Relaxed structures: P63/mmc Mg(0001) on R-3m B6As(01-12)

4 cells of Mg(0001) on 1 of B6As(01-12), with [1-100] along [01-1-1]; the film is strained by −2.4% and −2.4% in the plane and +1.2% along its normal. The learned potential PET-MAD placed the film on the substrate, for up to three pairs of terminations. DFT then relaxed up to 6 Å on each side of the interface, with the rest of the substrate held and the rest of the film rigid, and the same atoms of each slab alone.

The interface (As10B60Mg20), relaxed in r2SCAN+rVV10:
90
Lattice="5.3108 0 0 0 6.13 0 0 0 44.8" pbc="T T F"
B 3.676 3.069 7.106
B 5.069 2.263 7.21
B 5.069 3.874 7.213
As 2.545 6.129 7.27
B 3.617 1.594 7.963
B 3.618 4.538 7.967
B 0.916 3.068 8.287
B 2.628 3.066 8.469
B 5.209 1.631 8.779
B 5.207 4.504 8.782
As 0.968 0.002 9.119
B 3.733 2.108 9.689
B 3.731 4.021 9.692
B 5.227 3.066 9.777
B 1.864 0 10.896
B 3.347 0.954 10.964
B 3.347 5.176 10.964
As 0.895 3.064 11.518
B 1.884 1.383 11.929
B 1.884 4.747 11.929
B 4.444 0 12.182
B 0.883 0 12.424
B 3.443 1.383 12.677
B 3.443 4.747 12.677
As 4.429 3.065 13.099
B 3.48 0 13.715
B 1.979 0.949 13.65
B 1.979 5.18 13.65
B 0.074 3.065 14.849
B 1.575 2.115 14.914
B 1.575 4.014 14.914
As 4.436 0 15.465
B 0.111 1.682 15.887
B 0.111 4.448 15.887
B 2.671 3.065 16.14
B 4.42 3.065 16.382
B 1.67 1.682 16.635
B 1.67 4.448 16.635
As 2.656 0 17.057
B 0.206 2.115 17.608
B 0.206 4.014 17.608
B 1.707 3.065 17.673
B 3.612 0 18.807
B 5.113 0.949 18.872
B 5.113 5.18 18.872
As 2.663 3.065 19.423
B 3.649 1.383 19.845
B 3.649 4.747 19.845
B 0.898 0 20.098
B 2.647 0 20.34
B 5.208 1.383 20.593
B 5.208 4.747 20.593
As 0.886 3.065 21.008
B 5.244 0 21.628
B 3.747 0.948 21.566
B 3.747 5.181 21.566
B 3.345 2.105 22.841
B 1.852 3.065 22.754
B 3.345 4.025 22.841
As 0.873 0 23.383
B 1.88 1.67 23.793
B 1.879 4.46 23.794
B 4.436 3.065 24.076
B 0.877 3.064 24.256
B 3.438 1.667 24.57
B 3.437 4.463 24.571
As 4.456 0 25.078
B 1.961 2.162 25.479
B 1.96 3.967 25.48
B 3.516 3.065 25.635
Mg 0.897 6.124 27.018
Mg 0.461 3.061 27.113
Mg 3.29 1.535 27.479
Mg 3.293 4.589 27.481
Mg 5.261 1.526 29.83
Mg 5.262 4.593 29.831
Mg 2.583 6.125 29.94
Mg 2.564 3.06 30.006
Mg 3.466 1.527 32.497
Mg 0.81 3.06 32.497
Mg 3.466 4.592 32.497
Mg 0.81 6.125 32.497
Mg 5.235 1.523 35.12
Mg 2.58 3.056 35.12
Mg 5.235 4.588 35.12
Mg 2.58 6.121 35.12
Mg 3.465 1.528 37.766
Mg 0.81 3.06 37.766
Mg 3.465 4.593 37.766
Mg 0.81 6.125 37.766

The strained slab of P63/mmc Mg(0001) alone (Mg20), relaxed in r2SCAN+rVV10:
20
Lattice="5.3108 0 0 0 6.13 0 0 0 24" pbc="T T F"
Mg 3.517 1.519 6.735
Mg 0.862 3.052 6.737
Mg 3.516 4.584 6.733
Mg 0.861 6.117 6.737
Mg 5.288 1.525 9.382
Mg 2.63 3.052 9.382
Mg 5.286 4.589 9.381
Mg 2.633 6.118 9.382
Mg 3.515 1.521 11.998
Mg 0.86 3.053 11.998
Mg 3.515 4.586 11.998
Mg 0.86 6.118 11.998
Mg 5.285 1.517 14.621
Mg 2.629 3.049 14.621
Mg 5.285 4.582 14.621
Mg 2.629 6.114 14.621
Mg 3.515 1.521 17.267
Mg 0.859 3.054 17.267
Mg 3.515 4.586 17.267
Mg 0.859 6.119 17.267
